NaCuHgTe2 (P-4m2)

This crystal was derived from NaAgHgTe2 (P-4m2; itself a randomly generated crystal) by replacing Ag by Li, then replacing Li by Cu.

We optimised the atoms and lattice with plane-wave PBEsol in VASP, keeping the symmetry. We then ran the hybrid HSE06 (VASP) on the result. For comparison we relaxed it with the machine-learned potential PET-MAD-S 1.6.

Computing times, on virtual CPUs of a shared server
Method | k-points | One run
PBEsol (VASP) | 6×6×4 | not given
MS2 (GPAW) | 6×6×4 | 1.7 min on 2 CPUs
HSE06 (VASP) | 3×3×2 | not given
PET-MAD-S 1.6 | n/a | under 1 s on 1 CPU
One run is the wall time to compute the 5-atom cell from scratch, at fixed geometry with those k-points, plus any analysis of its bands, orbitals and charges, which differs between methods.

A machine-learned potential finds that this structure, once disturbed, distorts and gains at least 125 meV per atom. Spin-orbit coupling is left out of the properties listed below, though the crystal holds Hg and Te.

The crystal is tetragonal, P-4m2 (No. 115), with a = 4.551 Å, c = 6.715 Å. Its sites are Na 1c (1/2, 1/2, 1/2); Cu 1d (0, 0, 1/2); Te 2g (0, 1/2, 0.256); Hg 1b (1/2, 1/2, 0).

Method | Band gap (eV) | Formation energy (eV/atom) | Volume per atom (Å³) | Highest TO phonon at Γ (cm⁻¹)
PBEsol | 0.00 | −0.156 | 27.82 | 234
HSE06 | 0.57 | n/a | n/a | n/a
PET-MAD-S 1.6 | n/a | −0.255 | 28.47 | 223

It has no band gap in PBEsol.

At 0 K, PBEsol finds no imaginary vibration at the zone centre, though PET-MAD-S 1.6 finds it unstable, with imaginary vibration in a supercell of 40 atoms (down to 32i cm⁻¹).